Relaxed surfaces of TiAlSbO6 (P42nm)

Miller indices refer to the conventional cell with roughly a = 4.5 Å, c = 8.9 Å. A slab's termination, or an adsorbate's site, needn't be the most stable one. Unless it was free, the lattice is the bulk crystal's, which may come from another functional.

A (110) slab (8 Al, 48 O, 8 Sb and 8 Ti atoms), relaxed in r2SCAN:
72
Lattice="6.4399 0 0 0 8.9232 0 0 0 26.943" pbc="T T F"
O 0 3.067 7.244
O 0 6.039 7.316
O 0 0.034 7.363
Ti 0 4.59 8.267
Al 0 7.493 8.429
Sb 0 1.567 8.469
O 2.046 1.604 8.528
O 4.394 1.604 8.528
O 2.022 4.472 8.518
O 4.418 4.472 8.518
O 1.988 7.505 8.467
O 4.452 7.505 8.467
Ti 3.22 0.121 8.802
Sb 3.22 6 8.787
Al 3.22 3.04 8.855
O 0 2.987 9.847
O 0 6.085 9.774
O 0 0.027 9.87
O 3.22 0.03 10.611
O 3.22 3.035 10.652
O 3.22 6.058 10.699
Ti 0 0.07 11.726
Al 0 3.025 11.685
Sb 0 6.009 11.708
O 1.26 4.481 11.811
O 5.18 4.481 11.811
O 1.244 1.572 11.859
O 5.196 1.572 11.859
O 1.302 7.509 11.85
O 5.138 7.509 11.85
Sb 3.22 1.556 11.966
Ti 3.22 4.543 12.029
Al 3.22 7.481 11.962
O 3.22 0.007 13.125
O 3.22 3.068 13.232
O 3.22 6.029 13.178
O 0 3.068 13.711
O 0 0.007 13.818
O 0 6.029 13.765
Ti 0 4.543 14.914
Sb 0 1.556 14.977
Al 0 7.481 14.981
O 1.976 1.572 15.084
O 4.464 1.572 15.084
O 1.96 4.481 15.132
O 4.48 4.481 15.132
O 1.918 7.509 15.093
O 4.522 7.509 15.093
Ti 3.22 0.07 15.217
Sb 3.22 6.009 15.235
Al 3.22 3.025 15.258
O 0 6.058 16.244
O 0 0.03 16.332
O 0 3.035 16.291
O 3.22 0.027 17.073
O 3.22 2.987 17.096
O 3.22 6.085 17.169
Ti 0 0.121 18.141
Al 0 3.04 18.088
Sb 0 6 18.156
O 1.174 1.604 18.415
O 5.266 1.604 18.415
O 1.198 4.472 18.425
O 5.242 4.472 18.425
Sb 3.22 1.567 18.474
O 1.232 7.505 18.476
Al 3.22 7.493 18.514
O 5.208 7.505 18.476
Ti 3.22 4.59 18.676
O 3.22 0.034 19.58
O 3.22 6.039 19.626
O 3.22 3.067 19.699

A (100) slab (6 Al, 36 O, 6 Sb and 6 Ti atoms), relaxed in r2SCAN:
54
Lattice="4.5537 0 0 0 8.9232 0 0 0 27.9108" pbc="T T F"
O 1.613 3.057 7.235
O 1.659 0.022 7.293
O 1.563 6.062 7.36
Ti 2.062 4.606 8.183
Sb 2.228 1.541 8.295
Al 2.157 7.507 8.336
O 3.234 6.086 9.032
O 3.255 0.009 9.131
O 3.319 2.996 9.056
O 0.882 4.486 9.64
O 0.899 1.57 9.716
O 0.926 7.524 9.684
Al 4.513 3.021 10.506
Sb 4.495 6.015 10.515
Ti 4.504 0.083 10.581
O 3.638 1.584 11.407
O 3.62 4.469 11.371
O 3.594 7.511 11.456
O 1.318 3.049 11.906
O 1.352 6.033 11.937
O 1.361 0.02 11.967
Sb 2.239 1.55 12.832
Ti 2.225 4.541 12.791
Al 2.236 7.496 12.826
O 3.137 0.022 13.709
O 3.162 3.052 13.719
O 3.117 6.038 13.666
O 0.84 1.576 14.245
O 0.861 4.484 14.202
O 0.885 7.513 14.192
Ti 4.502 0.08 15.119
Al 4.513 3.035 15.085
Sb 4.516 6.012 15.078
O 3.638 4.482 15.944
O 3.629 1.571 15.974
O 3.595 7.511 16.005
O 1.344 0.008 16.54
O 1.318 3.049 16.455
O 1.361 6.046 16.504
Ti 2.227 4.544 17.33
Sb 2.218 1.553 17.396
Al 2.236 7.482 17.404
O 3.203 3.062 18.226
O 3.176 6.031 18.195
O 3.159 0.024 18.271
O 0.978 4.471 18.779
O 0.957 1.624 18.879
O 1.042 7.457 18.855
Al 4.433 3.045 19.575
Sb 4.505 6.003 19.616
Ti 4.338 0.145 19.728
O 3.84 1.6 20.551
O 3.936 4.483 20.617
O 3.89 7.518 20.675
